KAsN2 (Fd-3m)

This crystal was modelled from RbVN2 (Fd-3m; itself a constructed crystal) by replacing Rb by K, then replacing V by Ta, then replacing Ta by As.

Method
Structure relaxed by r2SCAN in the program VASP. Also run on that structure: the hybrid HSE06 (VASP). Relaxed separately: PBEsol (VASP).

Computing times, on virtual CPUs of a shared Intel Xeon server
Method | k-points | One run
r2SCAN (VASP) | 7×7×7 | 2.9 min on 1 CPU
PBEsol (VASP) | 7×7×7 | 48 s on 1 CPU
r2SCAN+rVV10 (VASP) | 7×7×7 | 3.9 min on 4 CPUs
HSE06 (VASP) | 4×4×4 | 5.9 min on 16 CPUs
One run is the wall time to compute the 8-atom cell from scratch, at fixed geometry with those k-points, plus any analysis of its bands, orbitals and charges, which differs between methods.

A machine-learned potential finds that this structure, once disturbed, distorts and gains at least 194 meV per atom. Optical values are for the mean permittivity over polarisations, from direct transitions, broadened by 0.1 eV or more, and lack excitons, local fields and phonons. They have a k-mesh of their own (10×10×10), which can leave them a few per cent off. For HSE06 they come from the transitions of r2SCAN, all moved by the difference between the direct gaps, which can jump by a few tenths of an eV where that gap changes its k-point or its bands. The onset of absorption is not the band gap. In tests on known crystals, it was typically 23% too low in PBEsol and 8% too low in r2SCAN, but 9% too high with the hybrid HSE06. In tests on transparent crystals, the index at 589 nm was typically 11% too high in PBEsol and 6% too high in r2SCAN, and 3 or 4% off with the hybrid HSE06.

Structure
The crystal is cubic, Fd-3m (No. 227, origin choice 1), with a = 8.004 Å. Its sites are N 16d (0.125, 0.125, 0.625); As 8b (0, 0, 1/2); K 8a (0, 0, 0).

Properties
Property | Method and value
Band gap (eV) | r2SCAN gives 0.96, HSE06 gives 1.96, PBEsol gives 0.30
Formation energy (eV/atom) | r2SCAN gives 0.182, PBEsol gives 0.260
Volume per atom (Å³) | r2SCAN gives 16.02, PBEsol gives 16.30
Onset of strong absorption (10 per μm), in eV | r2SCAN gives 3.36, HSE06 gives 4.15, PBEsol gives 2.66
Reflectance at 589 nm (%) | r2SCAN gives 14.1, HSE06 gives 11.9, PBEsol gives 18.4
Refractive index at 589 nm | r2SCAN gives 2.20, HSE06 gives 2.05, PBEsol gives 2.49

In r2SCAN the gap is nearly direct; the valence edge is mainly N p; the conduction edge is mainly As s and N s. In GPAW, PBEsol gives a band gap of 0.21 eV (while in VASP it gives 0.30 eV) and a formation energy of 0.315 eV/atom (while in VASP it gives 0.260 eV/atom).

Stability
At 0 K, the machine-learned potential PET-OMAD-S finds it unstable, with imaginary vibration at the zone centre (down to 316i cm⁻¹). In r2SCAN it is unstable against its elements.